Relaxed structures from a DFT study of these cases:
- an O vacancy with added S near the interface of amorphous SiO2 on amorphous InGaZnO4 (model 2)
- an O vacancy near the interface of amorphous SiO2 on amorphous InGaZnO4 (model 2)

They can include metastable forms and reference structures, such as a clean host or a free molecule. Learned potentials proposed many of the starting structures, and made any amorphous part.

A periodic cell (Ga20In20O149SSi35Zn20), relaxed in HSE06:
245
Lattice="11 0 0 0 11 0 0 0 26.7144" pbc="T T T"
O 6.939 1.414 0.144
In 8.347 5.7 0.061
In 10.993 9.04 0.077
O 3.533 9.065 0.142
Zn 8.999 1.144 0.202
O 7.207 3.911 0.541
Zn 10.697 3.507 0.618
O 6.721 6.877 0.739
O 6.811 9.446 0.909
Zn 5.868 0.105 0.951
O 9.739 10.552 0.976
Ga 2.535 10.541 1.106
Zn 2.677 7.584 1.24
O 9.77 7.853 1.34
O 9.482 2.394 1.741
Zn 2.317 2.58 1.735
O 3.973 6.264 1.71
O 4.218 0.037 1.802
O 1.45 9.191 1.809
O 0.965 4.083 2.031
O 9.047 5.329 2.057
O 1.621 0.865 2.156
Zn 10.718 6.536 2.327
In 8.506 9.232 2.261
Zn 10.547 0.754 2.419
In 7.887 3.429 2.587
In 5.734 6.66 2.591
O 1.498 6.846 2.931
O 3.489 3.351 2.985
In 2.848 5.277 3.197
O 6.588 2.024 3.378
O 7.461 7.643 3.446
Ga 4.541 10.273 3.477
O 8.915 10.819 3.521
O 6.748 5.078 3.64
Ga 1.621 8.602 3.632
O 3.517 8.768 3.718
In 0.072 3.633 3.837
Ga 8.489 5.989 3.797
O 6.339 10.198 3.761
Zn 4.79 2.403 4.016
O 0.133 1.654 4.212
Zn 1.895 0.84 4.268
Ga 7.348 0.666 4.4
O 9.134 4.065 4.365
O 4.428 6.272 4.425
O 10.072 6.706 4.391
O 3.846 0.629 4.511
O 0.903 10.021 4.613
Zn 10.071 0.116 5.13
O 1.533 4.674 5.07
Zn 6.865 8.685 5.105
Ga 5.725 5.152 5.318
Ga 3.696 7.726 5.456
O 1.771 7.795 5.531
O 8.598 1.35 5.621
O 4.555 3.668 5.58
O 5.011 9.017 5.958
Ga 2.756 3.634 6.105
In 0.234 6.372 6.095
O 6.611 6.734 6.132
O 8.298 9.567 6.077
O 2.311 1.835 6.235
O 6.147 0.965 6.252
In 8.976 3.259 6.364
O 7.023 4.236 6.407
In 4.302 0.055 6.519
Ga 1.078 9.51 6.458
O 10.979 0.002 6.911
O 9.514 5.351 7.062
O 3.918 6.72 7.057
Zn 7.846 0.398 7.259
Zn 6.131 2.693 7.266
O 10.838 3.065 7.311
Ga 7.702 5.811 7.324
O 2.681 9.882 7.263
Ga 0.849 1.542 7.375
O 10.861 8.34 7.424
Zn 5.53 7.755 7.491
Ga 9.046 8.839 7.543
O 2.792 4.124 7.859
O 8.029 2.283 8.102
O 1.032 6.118 8.171
O 8.189 7.423 8.344
Ga 2.924 5.936 8.354
O 4.365 0.615 8.59
Zn 10.853 4.564 8.558
O 8.397 10.142 8.744
Zn 3.305 2.528 8.864
O 5.38 3.058 8.999
O 5.42 8.793 9.029
O 1.589 1.551 9.054
O 7.1 5.315 9.063
Ga 0.625 7.823 9.229
In 3.515 9.699 9.172
O 2.537 7.76 9.608
Ga 8.567 2.704 9.784
O 4.054 5.711 9.837
Ga 8.666 6.189 9.821
Ga 5.58 4.651 9.899
O 9.449 4.399 10.036
O 0.53 9.586 10.004
Zn 9.878 10.604 9.97
O 9.927 1.537 10.183
O 10.273 7.105 10.227
In 7.096 8.998 10.187
In 5.228 1.306 10.409
Ga 0.656 2.044 10.534
O 3.668 2.649 10.831
O 7.307 2.074 11.043
O 0.996 3.812 11.013
O 7.83 7.188 11.146
O 3.48 10.589 11.057
Ga 3.588 7.069 11.152
O 6.106 10.584 11.301
O 8.769 9.767 11.456
Ga 2.741 3.922 11.698
O 5.846 4.735 11.732
O 5.212 7.816 11.804
In 1.551 10.098 11.753
O 0.918 1.061 12.029
Zn 10.525 4.649 12.062
In 9.636 7.957 12.244
O 2.938 5.697 12.302
In 7.689 0.369 12.4
O 2.708 8.339 12.377
Zn 6.777 3.281 12.595
In 4.49 9.628 12.644
In 6.583 6.48 12.694
O 10.822 6.368 12.843
Zn 1.49 7.066 13.263
O 0.261 9.107 13.288
O 2.849 3.346 13.444
S 8.407 4.633 13.374
O 6.183 1.699 13.458
O 8.079 7.663 13.774
In 1.385 1.835 13.891
O 10.711 3.13 13.85
O 2.213 10.737 13.889
O 8.616 0.183 14.136
O 5.459 10.387 14.24
In 3.521 5.053 14.311
O 5.303 6.233 14.432
Si 1.011 9.877 14.53
Si 5.599 0.903 14.758
Si 9.645 3.691 14.896
O 2.235 6.469 15.12
O 10.994 10.951 15.183
O 4.18 1.515 15.251
Si 8.19 7.86 15.375
Si 9.406 10.633 15.383
O 8.613 2.713 15.646
Si 5.335 7.231 15.746
O 4.071 8.232 15.669
O 1.479 8.87 15.688
O 9.218 9.053 15.653
O 1.751 2.453 15.779
O 6.662 8.1 15.879
O 6.547 1.122 16.06
O 10.261 4.651 16.053
Si 2.564 7.758 16.063
Si 3.259 2.401 16.213
O 3.983 3.959 16.205
O 8.69 6.621 16.26
Si 7.966 1.606 16.639
O 8.973 0.363 16.752
O 5.117 6.219 16.987
Si 9.526 5.59 17.158
Si 4.747 4.733 17.463
O 2.538 7.532 17.644
O 3.268 1.937 17.747
O 6.061 3.94 17.851
O 7.865 2.191 18.136
O 8.527 4.752 18.098
O 10.541 6.332 18.169
O 0.808 0.794 18.441
Si 7.463 3.669 18.61
O 3.736 4.788 18.691
Si 2.083 1.773 18.828
Si 2.607 7.931 19.205
O 1.461 3.193 19.279
O 9.913 9.786 19.284
O 3.025 9.466 19.463
Si 10.899 0.061 19.582
Si 10.884 6.598 19.737
O 1.177 7.55 19.823
O 2.926 1.082 20.029
O 3.697 7.05 19.983
O 7.332 3.745 20.205
Si 3.843 5.465 20.163
O 9.967 1.151 20.359
O 0.151 5.163 20.46
O 9.737 7.46 20.499
Si 2.589 10.595 20.549
Si 9.33 9.021 20.632
O 0.994 10.507 20.65
Si 1.292 4.021 20.658
O 5.292 5.27 20.77
O 2.675 4.784 21.035
O 7.737 9.082 20.977
Si 6.489 4.423 21.406
Si 9.424 0.622 21.8
O 1.007 2.918 21.802
O 7.805 0.566 21.91
O 9.851 10.016 21.858
O 3.221 10.431 21.994
O 7.382 5.442 22.242
Si 7.283 10.04 22.235
O 5.82 3.259 22.287
O 5.693 9.906 22.326
O 10.059 1.563 22.94
Si 4.426 10.601 23.027
Si 0.482 2.303 23.189
O 4.848 1.107 23.396
O 9.641 5.005 23.41
O 8.799 7.405 23.369
Si 8.271 5.875 23.512
Si 5.27 2.63 23.64
O 7.875 9.746 23.724
O 1.391 1.244 24.031
O 3.921 3.365 24.203
O 0.489 3.505 24.249
O 0.945 6.025 24.298
Si 8.88 8.656 24.392
O 3.933 9.905 24.383
Si 10.786 4.914 24.515
O 6.426 2.811 24.768
O 3.224 7.355 24.807
O 7.543 5.614 24.897
O 10.319 9.141 24.855
Si 2.062 6.393 25.404
Si 4.016 8.654 25.382
O 5.591 8.296 25.47
Si 1.199 1.287 25.655
Si 3.442 3.537 25.731
O 8.17 8.161 25.792
O 2.76 4.982 25.93
O 10.22 4.921 26.053
O 10.774 1.836 26.181
O 2.352 2.393 26.268
O 1.543 10.834 26.261
Si 6.33 2.874 26.386
O 1.315 7.167 26.603
Si 6.755 8.221 26.552
O 4.733 3.17 26.682

A periodic cell (Ga20In20O149SSi35Zn20, charge +3, net moment 1 μB), relaxed in HSE06:
245
Lattice="11 0 0 0 11 0 0 0 26.7144" pbc="T T T"
O 4.728 3.143 0.015
In 8.363 5.781 0.041
O 3.495 9.076 0.034
Zn 9.032 1.178 0.214
O 7.001 1.473 0.25
Zn 10.786 3.536 0.523
O 7.202 3.974 0.593
O 6.626 6.885 0.697
Zn 5.871 0.114 0.863
O 6.789 9.453 0.863
O 9.744 10.562 0.966
Zn 2.7 7.604 1.123
Ga 2.542 10.497 1.059
O 9.733 7.863 1.222
Zn 2.431 2.506 1.697
O 3.894 6.29 1.741
O 9.637 2.469 1.842
O 1.499 9.113 1.8
O 4.238 10.978 1.752
O 1.097 4.067 1.937
O 9.078 5.373 2.015
O 1.663 0.814 2.144
Zn 10.718 6.622 2.23
In 8.479 9.234 2.198
Zn 10.602 0.659 2.403
In 7.92 3.466 2.551
In 5.683 6.676 2.567
O 3.508 3.307 3.031
In 2.788 5.222 3.13
O 1.372 6.791 3.163
O 6.667 2.058 3.388
O 7.387 7.681 3.378
Ga 4.587 10.236 3.422
O 8.954 10.766 3.513
In 0.007 3.444 3.557
O 6.765 5.108 3.612
Ga 1.681 8.598 3.611
Ga 8.454 6.065 3.69
O 3.559 8.736 3.767
O 6.374 10.198 3.775
Zn 4.864 2.393 3.989
Zn 1.966 0.804 4.248
O 0.194 1.564 4.225
O 9.237 4.141 4.316
O 9.905 6.979 4.284
Ga 7.415 0.666 4.358
O 3.913 0.608 4.46
O 4.432 6.232 4.483
O 0.98 9.953 4.662
O 1.536 4.585 4.974
Zn 10.131 0.025 5.115
Zn 6.949 8.697 5.1
Ga 5.811 5.182 5.305
Ga 3.739 7.678 5.514
O 8.695 1.346 5.572
O 4.678 3.655 5.618
In 0.294 6.263 5.56
O 1.811 7.726 5.68
Ga 2.831 3.644 6.022
O 5.073 8.966 5.984
O 8.402 9.552 6.123
O 6.252 0.957 6.181
O 2.41 1.852 6.194
O 6.707 6.783 6.155
In 9.081 3.255 6.263
In 4.42 0.007 6.419
O 7.186 4.31 6.367
Ga 1.169 9.465 6.524
O 9.714 5.418 6.866
O 0.053 10.989 6.913
Zn 6.193 2.743 7.055
Zn 7.948 0.431 7.203
O 3.957 6.738 7.218
Ga 0.945 1.534 7.298
O 10.861 3.014 7.34
Ga 7.887 5.876 7.257
O 2.781 9.932 7.259
Zn 5.611 7.739 7.523
Ga 9.235 8.899 7.573
O 0.026 8.449 7.702
O 2.732 4.155 7.789
O 8.095 2.324 8.062
Zn 10.985 4.665 8.264
Ga 2.889 5.906 8.417
O 8.498 7.402 8.385
O 4.52 0.661 8.473
Zn 3.445 2.522 8.708
O 5.426 3.191 8.765
O 1.079 6.15 8.75
O 8.512 10.209 8.752
O 1.756 1.54 8.97
O 7.025 5.537 9.011
O 5.544 8.854 9.02
In 3.645 9.781 9.131
Ga 0.686 7.926 9.439
Ga 8.671 2.785 9.718
O 2.618 7.965 9.724
Ga 5.622 4.673 9.83
O 9.455 4.574 9.916
Ga 8.576 6.267 9.88
Zn 9.937 10.779 9.982
In 5.542 1.377 10.111
O 3.871 5.533 10.076
In 7.2 9.189 10.134
O 10.074 1.7 10.213
O 0.462 9.644 10.289
Ga 0.824 2.196 10.374
O 1.257 3.965 10.681
O 10.429 7.123 10.749
O 4.07 2.778 10.798
O 7.397 2.115 10.923
O 3.566 10.718 10.98
Zn 0.004 5.3 11.117
O 7.819 7.351 11.194
Ga 2.962 4.262 11.295
Ga 3.402 7.263 11.268
O 6.191 10.68 11.275
O 8.789 9.995 11.491
O 6.022 4.748 11.671
O 5.114 7.81 11.775
In 1.67 10.388 11.777
O 1.322 1.429 11.915
O 2.434 5.996 12.316
In 7.698 0.639 12.425
In 9.458 8.255 12.367
Zn 5.223 3.169 12.48
O 2.713 8.648 12.486
In 4.625 9.729 12.483
In 6.47 6.508 12.644
O 3.328 3.615 13.028
O 10.345 5.33 13.041
O 6.06 1.769 13.418
S 9.098 4.566 13.538
Zn 1.535 7.454 13.451
O 0.107 8.8 13.599
In 1.799 2.069 13.801
O 8.113 7.327 13.855
O 1.717 10.908 13.897
O 5.266 10.41 14.241
O 8.253 10.854 14.183
In 3.167 5.186 14.35
O 5.085 6.202 14.281
O 10.888 2.482 14.4
Si 5.402 0.934 14.671
Si 0.727 9.927 14.703
O 3.889 1.558 14.978
Si 9.902 3.347 15.248
O 2.029 6.695 15.195
O 2.355 3.563 15.387
O 10.576 10.764 15.394
Si 8.142 7.516 15.505
Si 9 10.458 15.533
O 8.512 2.681 15.723
Si 5.14 7.051 15.701
O 4.051 8.234 15.721
O 8.893 8.872 15.844
O 1.553 9.134 15.819
O 6.25 1.249 15.995
O 6.604 7.585 15.981
Si 3.384 2.585 16.163
Si 2.52 7.921 16.198
O 10.524 4.381 16.311
O 8.843 6.286 16.263
O 4.676 3.394 16.642
Si 7.655 1.64 16.677
O 4.557 5.964 16.738
O 8.495 0.282 16.823
O 2.519 1.782 17.207
Si 9.737 5.416 17.311
Si 4.894 4.657 17.624
O 2.456 7.658 17.755
O 7.421 2.323 18.101
O 6.409 4.751 18.079
O 10.652 6.362 18.224
O 8.91 4.5 18.327
O 0.446 0.758 18.369
Si 1.754 1.705 18.62
Si 7.537 3.797 18.748
O 3.848 4.514 18.809
O 1.297 3.144 19.192
O 9.805 9.689 19.327
Si 2.599 7.875 19.357
Si 10.727 0.003 19.613
O 2.834 1.011 19.596
O 3.074 9.366 19.71
Si 10.884 6.558 19.841
O 3.694 6.864 19.936
O 1.187 7.485 20.01
Si 3.802 5.294 20.241
O 7.347 3.713 20.322
O 9.796 1.083 20.393
O 0.07 5.085 20.498
O 9.688 7.386 20.549
Si 2.548 10.687 20.482
Si 1.18 3.906 20.626
O 0.95 10.567 20.595
Si 9.24 8.935 20.687
O 2.565 4.646 21.023
O 5.183 5.118 20.979
O 7.647 8.993 21.005
Si 6.459 4.333 21.522
O 0.908 2.762 21.733
Si 9.306 0.551 21.849
O 7.692 0.49 21.94
O 9.78 9.953 21.885
O 3.205 10.919 21.914
O 5.547 9.877 22.243
Si 7.143 9.97 22.225
O 7.305 5.42 22.308
O 5.895 3.08 22.356
O 9.97 1.487 22.979
Si 4.347 10.638 22.996
Si 0.407 2.218 23.163
O 9.61 4.978 23.379
O 8.791 7.378 23.362
Si 8.25 5.855 23.524
O 4.946 0.982 23.664
Si 5.33 2.539 23.734
O 7.72 9.668 23.717
O 1.333 1.181 24.02
O 3.963 3.3 24.224
O 0.455 3.454 24.188
O 3.71 9.754 24.174
O 0.944 5.971 24.268
Si 8.803 8.646 24.359
Si 10.768 4.873 24.462
O 3.242 7.235 24.833
O 10.224 9.201 24.806
O 6.474 2.825 24.85
O 7.539 5.599 24.92
Si 3.963 8.618 25.272
Si 2.042 6.308 25.396
O 5.559 8.382 25.394
Si 1.175 1.242 25.636
Si 3.449 3.473 25.734
O 8.126 8.125 25.774
O 2.714 4.891 25.945
O 10.216 4.91 26.009
O 10.775 1.836 26.188
O 2.376 2.295 26.253
O 1.466 10.78 26.264
Si 6.347 2.909 26.452
Si 6.694 8.227 26.501
O 1.289 7.109 26.592
In 10.967 9.055 26.695

A periodic cell (Ga20In20O149SSi35Zn20, charge +4, net moment 2 μB), relaxed in HSE06:
245
Lattice="11 0 0 0 11 0 0 0 26.7144" pbc="T T T"
O 4.717 3.171 0.042
In 8.363 5.736 0.02
In 0.091 9.017 0.036
O 3.523 9.088 0.056
Zn 8.993 1.304 0.243
O 6.987 1.492 0.235
Zn 10.784 3.582 0.587
O 7.202 3.984 0.611
O 6.686 6.878 0.722
Zn 5.891 0.095 0.791
O 6.812 9.438 0.877
Ga 2.592 10.547 1.057
O 9.689 10.676 1.088
Zn 2.735 7.605 1.184
O 9.841 7.957 1.335
O 4.285 0.03 1.73
Zn 2.4 2.624 1.69
O 3.994 6.286 1.732
O 9.6 2.502 1.8
O 1.524 9.208 1.796
O 1.06 4.148 1.999
O 9.1 5.43 2.043
O 1.712 0.895 2.132
In 8.46 9.197 2.235
Zn 10.773 6.606 2.288
Zn 10.703 0.863 2.389
In 7.965 3.517 2.583
In 5.769 6.666 2.582
O 1.525 6.893 2.969
O 3.422 3.354 3.115
In 2.859 5.318 3.179
O 6.655 2.132 3.382
O 7.484 7.686 3.448
Ga 4.654 10.285 3.386
O 9.084 10.838 3.375
Ga 1.712 8.652 3.605
O 6.829 5.143 3.669
O 3.616 8.802 3.729
O 6.465 10.249 3.742
In 0.142 3.66 3.77
Ga 8.565 6.062 3.79
Zn 4.859 2.475 3.955
Zn 2.027 0.893 4.195
O 0.252 1.699 4.217
O 3.978 0.654 4.427
Ga 7.314 0.775 4.424
O 9.236 4.146 4.359
O 10.107 6.828 4.407
O 4.499 6.298 4.475
O 1.002 10.065 4.601
Zn 10.197 0.147 5.063
O 1.59 4.726 5.074
Zn 6.957 8.724 5.112
Ga 5.841 5.237 5.333
O 8.71 1.376 5.507
Ga 3.78 7.757 5.47
O 4.712 3.695 5.61
O 1.866 7.846 5.564
Ga 2.869 3.684 6.026
In 0.336 6.406 6.018
O 5.107 9.042 5.971
O 8.43 9.625 6.029
O 6.263 1.01 6.165
O 2.454 1.877 6.16
O 6.741 6.838 6.206
In 9.06 3.314 6.306
In 4.402 0.07 6.397
O 7.153 4.357 6.433
Ga 1.179 9.548 6.435
O 0.059 0.04 6.882
Zn 6.15 2.795 7.056
O 9.601 5.442 7.059
O 4.002 6.767 7.147
Zn 7.977 0.503 7.185
Ga 0.969 1.582 7.25
O 2.779 9.957 7.227
O 10.911 3.077 7.269
Ga 7.821 5.905 7.385
Zn 5.611 7.804 7.515
O 10.978 8.425 7.498
Ga 9.193 8.954 7.506
O 2.889 4.13 7.808
O 8.126 2.353 8.051
O 1.093 6.176 8.162
Ga 2.945 5.913 8.338
O 4.535 0.662 8.45
Zn 10.908 4.622 8.415
O 8.398 7.588 8.499
Zn 3.483 2.492 8.714
O 8.516 10.286 8.683
O 5.512 3.188 8.827
O 1.77 1.534 8.918
O 7.083 5.614 9.141
O 5.519 8.848 9.051
In 3.617 9.753 9.088
Ga 0.672 7.89 9.254
O 2.582 7.819 9.599
Ga 8.665 2.79 9.738
Ga 5.667 4.688 9.862
Zn 9.987 10.786 9.885
O 9.463 4.539 9.973
Ga 8.717 6.366 9.958
In 7.27 9.15 10.047
In 5.566 1.339 10.096
O 3.873 5.507 10.061
O 0.526 9.645 10.079
O 10.089 1.7 10.155
Ga 0.824 2.217 10.293
O 10.512 6.975 10.428
O 1.264 4.012 10.493
O 4.05 2.7 10.789
O 7.398 2.087 10.932
O 3.531 10.671 10.926
Ga 2.958 4.212 11.215
Zn 0.057 5.305 11.22
Ga 3.315 7.207 11.222
O 7.902 7.422 11.345
O 6.187 10.605 11.252
O 8.824 10.099 11.415
O 6.006 4.707 11.707
In 1.608 10.39 11.679
O 1.349 1.464 11.833
O 5.025 7.715 11.786
O 2.285 5.969 12.249
In 7.65 0.599 12.415
O 2.607 8.624 12.389
In 4.579 9.66 12.41
Zn 5.18 3.123 12.473
In 6.426 6.471 12.661
In 9.053 8.628 12.825
O 3.294 3.636 12.972
O 10.419 5.218 13.092
O 6.04 1.704 13.401
Zn 1.413 7.446 13.375
S 9.11 4.529 13.541
O 10.992 8.782 13.614
In 1.731 2.067 13.745
O 1.564 10.914 13.798
O 7.955 7.244 14.02
O 8.281 10.375 14.059
O 5.187 10.362 14.181
In 3.094 5.19 14.308
O 5.048 6.154 14.331
O 10.808 2.383 14.374
Si 5.306 0.88 14.631
Si 0.656 9.922 14.672
O 3.803 1.525 14.912
O 1.963 6.714 15.125
Si 9.847 3.257 15.249
O 2.288 3.536 15.318
O 10.482 10.683 15.427
Si 8.938 10.264 15.569
O 8.451 2.566 15.687
Si 8.043 7.366 15.675
O 4.019 8.183 15.748
O 1.571 9.176 15.738
Si 5.071 6.97 15.775
O 6.157 1.191 15.95
O 8.867 8.703 15.974
Si 3.303 2.553 16.114
O 6.523 7.47 16.181
Si 2.463 7.919 16.153
O 10.485 4.251 16.338
O 8.769 6.117 16.347
Si 7.559 1.564 16.65
O 4.604 3.338 16.595
O 8.329 0.158 16.737
O 4.429 5.885 16.783
O 2.44 1.757 17.162
Si 9.718 5.274 17.371
Si 4.882 4.567 17.607
O 2.31 7.67 17.704
O 6.44 4.665 17.912
O 7.361 2.221 18.088
O 10.616 6.256 18.258
O 0.416 0.727 18.383
O 8.918 4.334 18.385
Si 1.737 1.663 18.61
Si 7.485 3.712 18.718
O 3.987 4.343 18.896
O 1.314 3.105 19.202
Si 2.556 7.827 19.301
O 9.797 9.66 19.366
O 2.838 0.943 19.543
Si 10.727 10.971 19.644
O 3.063 9.299 19.693
O 3.676 6.782 19.75
Si 10.872 6.497 19.871
O 1.18 7.42 20.014
Si 3.826 5.263 20.236
O 7.196 3.708 20.273
O 9.809 1.055 20.431
O 0.064 5.029 20.535
Si 2.563 10.634 20.46
Si 1.198 3.872 20.637
O 9.692 7.349 20.578
O 0.965 10.531 20.6
Si 9.255 8.902 20.735
O 2.573 4.639 21.01
O 5.167 5.245 21.073
O 7.667 8.961 21.072
Si 6.44 4.393 21.528
O 0.95 2.73 21.752
Si 9.333 0.527 21.893
O 9.809 9.927 21.927
O 3.236 10.873 21.885
O 7.721 0.467 21.996
O 7.395 5.437 22.254
O 5.576 9.861 22.3
Si 7.169 9.949 22.284
O 5.881 3.153 22.378
O 9.999 1.477 23.009
Si 4.361 10.646 22.999
Si 0.435 2.213 23.184
O 9.646 4.967 23.389
O 8.884 7.381 23.414
Si 8.296 5.861 23.511
O 4.938 1.018 23.628
Si 5.314 2.573 23.737
O 7.751 9.647 23.778
O 1.355 1.181 24.053
O 3.943 3.318 24.242
O 0.49 3.456 24.206
O 3.74 9.793 24.213
O 0.965 5.986 24.288
Si 8.853 8.646 24.418
Si 10.801 4.874 24.476
O 3.269 7.26 24.831
O 6.45 2.854 24.863
O 7.546 5.599 24.887
O 10.237 9.261 24.92
Si 3.991 8.636 25.291
Si 2.072 6.338 25.403
O 5.589 8.379 25.415
Si 1.173 1.267 25.663
Si 3.444 3.502 25.751
O 8.175 8.087 25.82
O 2.727 4.926 25.974
O 10.234 4.92 26.022
O 10.773 1.852 26.226
O 2.363 2.337 26.282
O 1.468 10.807 26.296
Si 6.33 2.933 26.464
Si 6.727 8.21 26.513
O 1.332 7.151 26.599

A periodic cell (Ga20In20O150Si35Zn20), relaxed in r2SCAN:
245
Lattice="11 0 0 0 11 0 0 0 26.7144" pbc="T T T"
O 4.79 3.181 0.007
In 0.02 9.044 0.047
In 8.472 5.858 0.135
O 3.526 9.069 0.113
Zn 9.063 1.178 0.247
O 7.039 1.5 0.225
Zn 10.769 3.527 0.608
O 7.261 4.017 0.599
O 6.712 6.948 0.731
O 6.823 9.521 0.901
Zn 5.935 0.214 1.012
O 9.777 10.553 0.994
Ga 2.564 10.525 1.091
Zn 2.686 7.582 1.23
O 9.739 7.802 1.26
Zn 2.385 2.547 1.724
O 3.975 6.258 1.693
O 4.25 0.048 1.78
O 9.589 2.437 1.807
O 1.463 9.18 1.809
O 1.067 4.083 2.003
O 9.13 5.35 2.118
O 1.656 0.848 2.156
In 8.508 9.247 2.252
Zn 10.602 0.73 2.442
Zn 10.727 6.597 2.369
In 7.927 3.454 2.598
In 5.74 6.678 2.58
O 1.504 6.85 2.94
O 3.542 3.327 2.985
In 2.844 5.251 3.171
O 6.631 2.01 3.353
O 7.492 7.656 3.438
Ga 4.584 10.255 3.441
O 8.96 10.83 3.531
O 6.774 5.093 3.631
Ga 1.659 8.6 3.641
O 3.559 8.752 3.706
O 6.386 10.195 3.737
In 0.073 3.619 3.761
Ga 8.517 6.011 3.845
Zn 4.845 2.39 3.999
O 0.187 1.653 4.229
Zn 1.95 0.853 4.267
Ga 7.389 0.673 4.421
O 9.179 4.116 4.407
O 4.43 6.255 4.438
O 10.078 6.793 4.44
O 3.895 0.62 4.479
O 0.941 10.027 4.614
O 1.551 4.666 5.047
Zn 10.113 0.132 5.136
Zn 6.91 8.691 5.096
Ga 5.754 5.162 5.304
Ga 3.727 7.701 5.485
O 1.813 7.782 5.55
O 8.669 1.406 5.612
O 4.612 3.641 5.584
O 5.051 9 5.946
Ga 2.788 3.636 6.07
In 0.251 6.356 6.128
O 6.645 6.771 6.102
O 8.333 9.605 6.061
O 6.222 0.946 6.19
O 2.36 1.829 6.209
In 9.071 3.313 6.409
O 7.075 4.275 6.376
In 4.359 0.018 6.469
Ga 1.099 9.516 6.454
O 0.014 0.028 6.922
Zn 6.165 2.708 7.12
O 9.528 5.394 7.148
O 3.995 6.71 7.123
O 2.712 9.868 7.241
Zn 7.938 0.461 7.254
Ga 7.707 5.843 7.317
Ga 0.908 1.565 7.37
O 10.914 3.11 7.412
O 10.884 8.363 7.432
Zn 5.6 7.795 7.511
Ga 9.074 8.875 7.535
O 2.804 4.12 7.831
O 8.086 2.333 8.081
O 1.059 6.146 8.2
O 8.124 7.512 8.349
Ga 2.934 5.921 8.368
O 4.401 0.613 8.503
Zn 10.993 4.558 8.744
O 8.472 10.21 8.733
Zn 3.416 2.505 8.776
O 5.418 3.078 8.833
O 1.708 1.54 9.032
O 5.429 8.864 9.026
O 7.039 5.403 9.058
Ga 0.639 7.867 9.245
In 3.475 9.735 9.175
O 2.577 7.748 9.609
Ga 8.596 2.727 9.788
Ga 8.644 6.242 9.812
Ga 5.593 4.584 9.877
O 3.866 5.479 9.998
O 0.642 9.651 10.019
Zn 9.961 10.636 9.966
O 9.406 4.46 10.106
In 7.164 9.029 10.144
In 5.383 1.222 10.233
O 9.997 1.585 10.2
O 10.217 7.211 10.167
Ga 0.733 2.129 10.459
O 1.022 3.972 10.721
O 3.918 2.75 10.789
O 7.291 2.012 10.885
O 3.531 10.689 11.031
Ga 3.464 7.162 11.217
O 7.806 7.198 11.189
Ga 2.796 4.221 11.306
O 6.183 10.543 11.312
O 8.825 9.837 11.445
O 5.919 4.665 11.719
O 5.159 7.75 11.753
In 1.574 10.264 11.838
O 1.159 1.295 11.982
Zn 10.347 4.76 12.005
In 7.746 0.571 12.349
O 2.676 5.858 12.294
In 9.548 8.039 12.302
O 2.69 8.506 12.408
Zn 5.09 3.107 12.507
In 4.586 9.632 12.546
In 6.516 6.407 12.68
O 10.768 6.469 12.742
O 3.181 3.474 13.049
O 6.001 1.682 13.312
Zn 1.339 7.315 13.294
O 9.232 4.095 13.394
O 0.216 9.183 13.351
In 1.778 2.037 13.865
O 8.043 7.325 13.871
O 1.991 10.934 14.014
O 8.315 0.001 14.156
In 3.183 5.175 14.301
O 5.115 6.181 14.33
O 5.263 10.37 14.282
O 10.96 2.495 14.534
Si 5.432 0.914 14.645
Si 0.818 10.024 14.652
Si 9.772 3.522 14.806
O 3.969 1.62 15.002
O 1.989 6.668 15.107
O 10.678 10.87 15.361
O 2.454 3.664 15.523
Si 8.085 7.642 15.481
Si 9.099 10.569 15.471
O 8.482 2.817 15.585
O 3.969 8.253 15.611
Si 5.136 7.143 15.678
O 8.941 8.972 15.735
O 1.428 9.073 15.794
O 6.319 1.254 15.937
O 10.328 4.641 15.912
O 6.533 7.854 15.916
Si 2.452 7.889 16.09
Si 3.526 2.667 16.178
O 8.636 6.483 16.445
Si 7.735 1.756 16.548
O 4.847 3.496 16.596
O 8.604 0.409 16.763
O 4.664 6.116 16.832
Si 9.703 5.475 17.137
O 2.758 1.823 17.285
Si 5.015 4.748 17.6
O 2.47 7.645 17.671
O 7.448 2.389 18.016
O 6.512 4.859 18.119
O 10.703 6.34 18.101
O 9.031 4.478 18.229
O 0.591 0.762 18.348
Si 1.889 1.727 18.622
Si 7.638 3.839 18.689
O 3.955 4.512 18.782
O 1.382 3.155 19.184
Si 2.624 7.876 19.257
O 9.866 9.72 19.288
Si 10.815 0.021 19.565
O 3.103 9.37 19.637
O 2.907 1.034 19.677
Si 10.914 6.554 19.708
O 3.727 6.884 19.873
O 1.209 7.497 19.922
Si 3.879 5.318 20.192
O 7.455 3.772 20.291
O 9.89 1.104 20.359
O 0.127 5.108 20.439
O 9.721 7.388 20.453
Si 2.603 10.662 20.477
Si 1.247 3.943 20.597
Si 9.301 8.943 20.638
O 1.002 10.554 20.586
O 2.641 4.676 20.994
O 5.265 5.182 20.952
O 7.709 9.005 21.001
Si 6.54 4.374 21.485
O 0.973 2.816 21.734
Si 9.391 0.563 21.81
O 7.77 0.512 21.903
O 9.845 9.956 21.852
O 3.25 10.811 21.93
Si 7.224 9.994 22.225
O 5.942 3.128 22.323
O 5.627 9.886 22.292
O 7.359 5.43 22.356
O 10.046 1.497 22.951
Si 4.407 10.646 23.024
Si 0.475 2.247 23.157
O 9.664 4.998 23.418
O 8.842 7.41 23.384
O 4.983 1.039 23.61
Si 8.306 5.881 23.571
Si 5.378 2.595 23.713
O 7.825 9.724 23.715
O 1.399 1.208 24.02
O 4.009 3.347 24.225
O 0.511 3.473 24.199
O 0.995 5.993 24.286
O 3.79 9.824 24.26
Si 8.882 8.684 24.383
Si 10.827 4.888 24.504
O 6.528 2.878 24.83
O 3.287 7.288 24.841
O 10.318 9.204 24.832
O 7.628 5.657 24.99
Si 4.007 8.657 25.345
Si 2.093 6.353 25.416
O 5.607 8.411 25.433
Si 1.225 1.268 25.645
Si 3.499 3.51 25.748
O 8.18 8.217 25.799
O 2.767 4.932 25.956
O 10.285 4.914 26.054
O 10.814 1.846 26.195
O 2.416 2.339 26.258
O 1.538 10.808 26.259
Si 6.411 2.957 26.445
Si 6.75 8.295 26.54
O 1.328 7.154 26.596
